Relaxed structures: P-3m1 Nd2O2Se(01-11) on Fd-3m Si(110)

2 cells of Nd2O2Se(01-11) on 3 of Si(110), with [2-1-10] along [1-10]; the film is strained by +4.1% and −3.8% in the plane and +0.3% along its normal. The learned potential PET-MAD placed the film on the substrate, for up to three pairs of terminations. DFT then relaxed up to 6 Å on each side of the interface, with the rest of the substrate held and the rest of the film rigid, and the same atoms of each slab alone.

The interface (6 H, 24 Nd, 24 O, 12 Se and 72 Si atoms), relaxed in r2SCAN+rVV10:
138
Lattice="3.8403 0 0 0 16.293 0 0 0 56" pbc="T T F"
H 0.008 2.223 7.183
H 1.932 4.58 7.183
H 0.008 7.654 7.183
H 1.932 10.011 7.183
H 0.008 13.085 7.183
H 1.932 15.443 7.183
Si 1.927 0.02 8.398
Si 0.008 1.355 8.399
Si 1.927 5.451 8.398
Si 0.008 6.786 8.399
Si 1.927 10.882 8.398
Si 0.008 12.217 8.399
Si 0.006 2.723 10.299
Si 1.927 4.077 10.297
Si 0.006 8.154 10.299
Si 1.927 9.508 10.297
Si 0.006 13.585 10.299
Si 1.927 14.939 10.297
Si 1.922 0.004 12.213
Si 0.004 1.359 12.211
Si 1.922 5.435 12.213
Si 0.004 6.79 12.211
Si 1.922 10.866 12.213
Si 0.004 12.221 12.211
Si 0 2.716 14.126
Si 1.92 4.073 14.126
Si 0 8.146 14.126
Si 1.92 9.504 14.126
Si 0 13.578 14.126
Si 1.92 14.935 14.126
Si 1.92 0 16.046
Si 0 1.358 16.046
Si 1.92 5.431 16.046
Si 0 6.789 16.046
Si 1.92 10.862 16.046
Si 0 12.22 16.046
Si 0 2.716 17.966
Si 1.92 4.073 17.966
Si 0 8.146 17.966
Si 1.92 9.504 17.966
Si 0 13.578 17.966
Si 1.92 14.935 17.966
Si 1.92 0 19.886
Si 0 1.358 19.886
Si 1.92 5.431 19.886
Si 0 6.789 19.886
Si 1.92 10.862 19.886
Si 0 12.22 19.886
Si 0 2.716 21.806
Si 1.92 4.073 21.806
Si 0 8.146 21.806
Si 1.92 9.504 21.806
Si 0 13.578 21.806
Si 1.92 14.935 21.806
Si 1.92 0 23.727
Si 0 1.358 23.727
Si 1.92 5.431 23.727
Si 0 6.789 23.727
Si 1.92 10.862 23.727
Si 0 12.22 23.727
Si 0 2.716 25.616
Si 1.92 4.057 25.64
Si 0 8.167 25.636
Si 1.92 9.522 25.656
Si 0 13.548 25.703
Si 1.92 14.931 25.671
Si 3.84 1.365 27.521
Si 1.92 5.467 27.51
Si 0 6.812 27.54
Si 1.92 0.006 27.597
Si 1.92 10.812 27.64
Si 3.84 12.183 27.664
Si 3.839 2.844 29.299
Si 1.919 9.202 29.34
Si 1.919 4.157 29.476
Si 3.839 13.701 29.476
Si 3.84 7.905 29.61
Si 1.919 15.096 29.598
O 1.919 4.916 30.993
O 3.839 12.994 31.035
Nd 3.839 3.937 32.134
Nd 1.919 7.351 32.131
Nd 1.919 12.043 32.054
Se 1.919 1.632 32.215
Nd 3.839 15.509 32.209
Se 3.839 9.776 32.283
O 3.839 6.137 33.01
O 1.919 14.267 33.016
O 3.838 3.545 34.41
O 1.918 11.703 34.351
Nd 1.918 2.419 35.16
Se 1.918 8.132 35.201
Nd 3.838 10.57 35.151
Se 3.838 16.268 35.209
Nd 3.839 5.75 35.379
Nd 1.919 13.871 35.365
O 1.919 4.633 36.191
O 3.839 12.769 36.185
O 1.916 1.943 37.456
O 3.836 10.09 37.456
Nd 3.836 0.786 38.258
Nd 1.916 8.933 38.258
Se 3.838 6.553 38.369
Se 1.917 14.699 38.369
Nd 1.921 4.167 38.485
Nd 0.001 12.313 38.485
O 3.84 3.01 39.289
O 1.92 11.157 39.289
O 3.836 0.355 40.565
O 1.916 8.502 40.565
Nd 3.836 7.345 41.367
Nd 1.916 15.491 41.367
Se 1.917 4.965 41.478
Se 3.838 13.111 41.478
Nd 0.001 2.579 41.594
Nd 1.921 10.725 41.594
O 1.92 1.422 42.398
O 3.84 9.569 42.398
O 3.836 6.914 43.674
O 1.916 15.06 43.674
Nd 1.915 5.778 44.482
Nd 3.835 13.924 44.482
Se 3.835 3.359 44.658
Se 1.915 11.505 44.658
Nd 1.917 0.954 44.803
Nd 3.837 9.101 44.803
O 1.918 7.953 45.62
O 3.838 16.099 45.62
O 1.917 5.272 46.779
O 3.837 13.419 46.779
Nd 3.835 4.199 47.614
Nd 1.915 12.345 47.614
Se 1.917 1.803 47.99
Nd 1.917 7.451 47.974
Se 3.837 9.949 47.99
Nd 3.837 15.597 47.974
O 3.838 6.323 48.592
O 1.918 14.469 48.592

The strained slab of P-3m1 Nd2O2Se(01-11) alone (24 Nd, 24 O and 12 Se atoms), relaxed in r2SCAN+rVV10:
60
Lattice="3.8403 0 0 0 16.293 0 0 0 30.72" pbc="T T F"
O 1.913 5.108 6.861
O 3.833 13.254 6.861
Se 1.913 1.474 7.436
Se 3.833 9.62 7.436
Nd 3.833 4.015 7.471
Nd 1.913 12.162 7.471
Nd 1.913 7.226 7.839
Nd 3.833 15.373 7.839
O 3.833 6.161 8.625
O 1.913 14.307 8.625
O 3.833 3.462 9.763
O 1.913 11.608 9.763
Nd 1.913 2.33 10.533
Nd 3.833 10.477 10.533
Se 1.913 8.055 10.718
Se 3.833 16.201 10.718
Nd 3.834 5.624 10.874
Nd 1.913 13.771 10.874
O 1.914 4.509 11.628
O 3.834 12.655 11.628
O 1.911 1.865 12.899
O 3.831 10.012 12.899
Nd 3.832 0.708 13.702
Nd 1.912 8.855 13.702
Se 3.833 6.475 13.813
Se 1.913 14.621 13.813
Nd 1.916 4.089 13.928
Nd 3.837 12.236 13.928
O 3.835 2.933 14.732
O 1.915 11.079 14.732
O 3.831 0.277 16.008
O 1.911 8.424 16.008
Nd 3.832 7.267 16.81
Nd 1.912 15.414 16.81
Se 1.913 4.887 16.921
Se 3.833 13.033 16.921
Nd 3.837 2.501 17.037
Nd 1.916 10.648 17.037
O 1.915 1.345 17.841
O 3.835 9.491 17.841
O 3.831 6.836 19.117
O 1.911 14.982 19.117
Nd 1.911 5.7 19.926
Nd 3.831 13.847 19.926
Se 3.831 3.281 20.102
Se 1.911 11.427 20.102
Nd 1.913 0.876 20.247
Nd 3.833 9.023 20.247
O 1.914 7.875 21.063
O 3.834 16.021 21.063
O 1.913 5.194 22.222
O 3.833 13.341 22.222
Nd 3.83 4.121 23.058
Nd 1.91 12.267 23.058
Se 1.913 1.725 23.433
Nd 1.912 7.373 23.418
Se 3.833 9.871 23.433
Nd 3.832 15.519 23.418
O 3.834 6.245 24.036
O 1.913 14.391 24.036
